Relaxed surfaces of ZnRu3Pt2O12 (Cmm2)

Miller indices refer to the conventional cell with roughly a = 6.4 Å, b = 6.4 Å, c = 9.3 Å. A slab's termination, or an adsorbate's site, needn't be the most stable one. Unless it was free, the lattice is the bulk crystal's, which may come from another functional.

A (100) slab (36 O, 6 Pt, 9 Ru and 3 Zn atoms, net moment 4.8 μB), relaxed in r2SCAN:
54
Lattice="6.3606 0 0 0 9.3641 0 0 0 23.3448" pbc="T T F"
O 0 0.03 7.207
O 0 3.111 7.23
O 0 6.261 7.261
O 1.947 7.824 8.216
O 4.414 7.824 8.216
Ru 0 1.562 8.31
O 1.961 1.628 8.322
O 4.399 1.628 8.322
Ru 0 7.822 8.324
O 1.981 4.649 8.391
O 4.379 4.649 8.391
Pt 3.18 6.293 8.394
Zn 3.18 0.014 8.51
Pt 0 4.677 8.467
Ru 3.18 3.09 8.574
O 0 0.005 9.585
O 0 3.047 9.695
O 0 6.31 9.676
O 3.18 3.075 10.429
O 3.18 6.24 10.461
O 3.18 9.31 10.473
Ru 3.18 1.468 11.672
O 1.289 1.634 11.672
O 5.072 1.634 11.672
Ru 0 3.057 11.672
O 1.203 4.636 11.672
O 5.157 4.636 11.672
Pt 3.18 4.67 11.672
Pt 0 6.263 11.672
O 1.257 7.785 11.672
Ru 3.18 7.78 11.672
O 5.104 7.785 11.672
Zn 0 9.361 11.672
O 3.18 3.075 12.916
O 3.18 6.24 12.884
O 3.18 9.31 12.872
O 0 3.047 13.65
O 0 6.31 13.668
O 0 0.005 13.76
Zn 3.18 0.014 14.835
Ru 3.18 3.09 14.77
Pt 0 4.677 14.877
Ru 0 1.562 15.035
O 1.961 1.628 15.023
O 4.399 1.628 15.023
O 1.981 4.649 14.954
O 4.379 4.649 14.954
Pt 3.18 6.293 14.951
Ru 0 7.822 15.02
O 1.947 7.824 15.129
O 4.414 7.824 15.129
O 0 0.03 16.138
O 0 3.111 16.115
O 0 6.261 16.084

A (100) slab with H2O added as an adsorbate (2 H, 37 O, 6 Pt, 9 Ru and 3 Zn atoms, net moment 5 μB), relaxed in r2SCAN with the first 33 atoms held:
57
Lattice="6.3606 0 0 0 9.3641 0 0 0 23.3448" pbc="T T F"
O 0 0.03 5.957
O 0 3.111 5.98
O 0 6.261 6.011
O 1.947 7.824 6.966
O 4.414 7.824 6.966
Ru 0 1.562 7.06
O 1.961 1.628 7.072
O 4.399 1.628 7.072
O 1.981 4.649 7.141
O 4.379 4.649 7.141
Pt 3.18 6.293 7.144
Ru 0 7.822 7.074
Pt 0 4.677 7.217
Zn 3.18 0.014 7.26
Ru 3.18 3.09 7.324
O 0 0.005 8.335
O 0 3.047 8.445
O 0 6.31 8.426
O 3.18 3.075 9.179
O 3.18 6.24 9.211
O 3.18 9.31 9.223
Ru 3.18 1.468 10.422
O 1.289 1.634 10.422
O 5.072 1.634 10.422
Ru 0 3.057 10.422
O 1.203 4.636 10.422
O 5.157 4.636 10.422
Pt 3.18 4.67 10.422
Pt 0 6.263 10.422
O 1.257 7.785 10.422
Ru 3.18 7.78 10.422
O 5.104 7.785 10.422
Zn 0 9.361 10.422
O 3.209 6.246 11.627
O 3.198 9.304 11.617
O 3.214 3.074 11.678
O 6.309 3.055 12.397
O 6.292 6.319 12.415
O 6.293 0.021 12.506
Zn 3.178 0.029 13.568
O 1.918 1.604 13.641
Ru 3.131 3.122 13.578
O 1.938 4.692 13.552
Pt 6.33 4.69 13.62
O 4.348 4.667 13.724
Pt 3.153 6.313 13.689
Ru 6.332 1.558 13.75
O 4.374 1.658 13.842
O 1.922 7.843 13.84
Ru 6.335 7.823 13.772
O 4.386 7.833 13.934
O 0.006 6.265 14.837
O 0.003 0.037 14.879
O 0.109 3.127 14.889
H 1.671 3.196 15.596
O 2.672 3.249 15.67
H 2.969 2.468 16.152

A (100) slab with NH3 added as an adsorbate (3 H, 1 N, 36 O, 6 Pt, 9 Ru and 3 Zn atoms, net moment 5.9 μB), relaxed in r2SCAN with the first 33 atoms held:
58
Lattice="6.3606 0 0 0 9.3641 0 0 0 23.3448" pbc="T T F"
O 0 0.03 5.957
O 0 3.111 5.98
O 0 6.261 6.011
O 1.947 7.824 6.966
O 4.414 7.824 6.966
Ru 0 1.562 7.06
O 1.961 1.628 7.072
O 4.399 1.628 7.072
O 1.981 4.649 7.141
O 4.379 4.649 7.141
Pt 3.18 6.293 7.144
Ru 0 7.822 7.074
Pt 0 4.677 7.217
Zn 3.18 0.014 7.26
Ru 3.18 3.09 7.324
O 0 0.005 8.335
O 0 3.047 8.445
O 0 6.31 8.426
O 3.18 3.075 9.179
O 3.18 6.24 9.211
O 3.18 9.31 9.223
Ru 3.18 1.468 10.422
O 1.289 1.634 10.422
O 5.072 1.634 10.422
Ru 0 3.057 10.422
O 1.203 4.636 10.422
O 5.157 4.636 10.422
Pt 3.18 4.67 10.422
Pt 0 6.263 10.422
O 1.257 7.785 10.422
Ru 3.18 7.78 10.422
O 5.104 7.785 10.422
Zn 0 9.361 10.422
O 3.19 9.326 11.606
O 3.188 3.066 11.657
O 3.212 6.235 11.678
O 6.332 3.02 12.406
O 6.321 6.28 12.417
O 6.323 9.361 12.503
Ru 3.162 3.027 13.506
Zn 3.18 9.342 13.549
O 1.953 4.591 13.642
Pt 6.339 4.645 13.634
Pt 3.149 6.221 13.672
O 1.93 7.799 13.726
Ru 6.341 7.791 13.737
Ru 6.345 1.53 13.779
O 1.944 1.566 13.77
O 4.385 1.577 13.81
O 4.358 4.592 13.755
O 4.383 7.785 13.85
O 0.006 3.082 14.879
O 0.037 6.231 14.879
O -0.001 9.342 14.882
N 2.973 6.244 15.698
H 1.964 6.198 15.881
H 3.368 7.117 16.036
H 3.468 5.463 16.119
